Relaxed surfaces of C4Hf8Br8Ag (P-3m1)

Miller indices refer to the conventional cell with roughly a = 6.8 Å, c = 9.8 Å. A slab's termination, or an adsorbate's site, needn't be the most stable one. Unless it was free, the lattice is the bulk crystal's, which may come from another functional.

A (0001) slab (4 Ag, 32 Br, 16 C and 32 Hf atoms), relaxed in PBEsol:
84
Lattice="6.8672 0 0 0 11.8944 0 0 0 35.4532" pbc="T T F"
Ag 0 0.005 7.292
Br 0 1.985 9.511
Br 3.434 1.985 9.526
Br 1.715 4.956 9.538
Br 5.152 4.956 9.538
Br 0 7.932 9.534
Br 3.434 7.936 9.542
Br 1.721 10.904 9.515
Br 5.147 10.904 9.515
Hf 1.709 0.987 11.431
Hf 5.158 0.987 11.431
Hf 3.434 3.975 11.446
Hf 1.723 6.936 11.449
Hf 5.144 6.936 11.449
Hf 0 9.923 11.436
Hf 0 3.972 11.459
Hf 3.434 9.909 11.468
C 0 0.003 12.59
C 3.434 0.004 12.591
C 1.719 2.973 12.591
C 5.149 2.973 12.591
C 3.434 5.948 12.6
C 0 5.951 12.596
C 1.715 8.922 12.596
C 5.152 8.922 12.596
Hf 0 1.983 13.73
Hf 3.434 1.98 13.705
Hf 1.72 4.958 13.74
Hf 5.148 4.958 13.74
Hf 0 7.934 13.71
Hf 3.434 7.925 13.743
Hf 1.715 10.908 13.735
Hf 5.153 10.908 13.735
Br 1.718 0.994 15.681
Br 5.149 0.994 15.681
Br 0 3.962 15.663
Br 3.434 3.962 15.686
Br 1.714 6.94 15.689
Br 5.153 6.94 15.689
Br 0 9.913 15.683
Br 3.434 9.916 15.664
Ag 0 0.002 17.724
Ag 3.434 5.945 17.729
Br 0 1.985 19.767
Br 3.434 1.985 19.791
Br 1.715 4.953 19.772
Br 5.152 4.953 19.772
Br 0 7.925 19.789
Br 3.434 7.928 19.77
Br 1.72 10.901 19.764
Br 5.148 10.901 19.764
Hf 1.714 0.989 21.713
Hf 5.153 0.989 21.713
Hf 0 3.968 21.748
Hf 3.434 3.964 21.723
Hf 1.719 6.933 21.719
Hf 5.148 6.933 21.719
Hf 0 9.916 21.71
Hf 3.434 9.907 21.743
C 0 -0.001 22.853
C 1.715 2.974 22.862
C 5.152 2.974 22.862
C 0 5.943 22.862
C 3.434 5.944 22.863
C 1.719 8.92 22.858
C 5.149 8.92 22.858
C 3.434 11.891 22.858
Hf 0 1.972 24.008
Hf 3.434 1.975 23.994
Hf 1.724 4.96 24.022
Hf 5.143 4.96 24.022
Hf 0 7.933 23.985
Hf 3.434 7.919 24.017
Hf 1.71 10.905 24.004
Hf 5.157 10.905 24.004
Br 1.719 0.991 25.915
Br 5.149 0.991 25.915
Br 0 3.962 25.927
Br 3.434 3.962 25.942
Br 1.713 6.938 25.938
Br 5.154 6.938 25.938
Br 0 9.906 25.911
Br 3.434 9.91 25.919
Ag 3.434 5.943 28.161

A (0001) slab (2 Ag, 16 Br, 8 C and 16 Hf atoms), relaxed in PBEsol with the first 17 atoms held:
42
Lattice="6.8672 0 0 -3.4336 5.9472 0 0 0 33.4349" pbc="T T F"
C 0 0 12.613
C 3.434 0 12.613
C -1.717 2.974 12.613
C 1.717 2.974 12.613
Hf 3.434 1.982 13.724
Hf 0 1.975 13.754
Hf -1.723 4.96 13.754
Hf 1.723 4.96 13.754
Br 1.721 0.993 15.708
Br 5.147 0.993 15.708
Br 0 3.965 15.682
Br 3.434 3.96 15.708
Ag 0 0 17.727
Br 0 1.987 19.745
Br -1.713 4.954 19.745
Br 1.713 4.954 19.745
Br 3.434 1.982 19.772
Ag 0 0 7.314
Br 0 1.985 9.535
Br 3.434 1.982 9.543
Br -1.714 4.955 9.535
Br 1.714 4.955 9.535
Hf 1.709 0.987 11.452
Hf 5.158 0.987 11.452
Hf 0 3.965 11.493
Hf 3.434 3.974 11.452
Hf 1.718 0.992 21.697
Hf 5.15 0.992 21.697
Hf 0 3.965 21.723
Hf 3.434 3.964 21.697
C 0 0 22.833
C 3.434 0 22.84
C -1.716 2.974 22.84
C 1.716 2.974 22.84
Hf 0 1.975 23.984
Hf 3.434 1.982 23.984
Hf -1.723 4.96 23.984
Hf 1.723 4.96 23.984
Br 1.718 0.992 25.899
Br 5.15 0.992 25.899
Br 0 3.965 25.898
Br 3.434 3.964 25.899
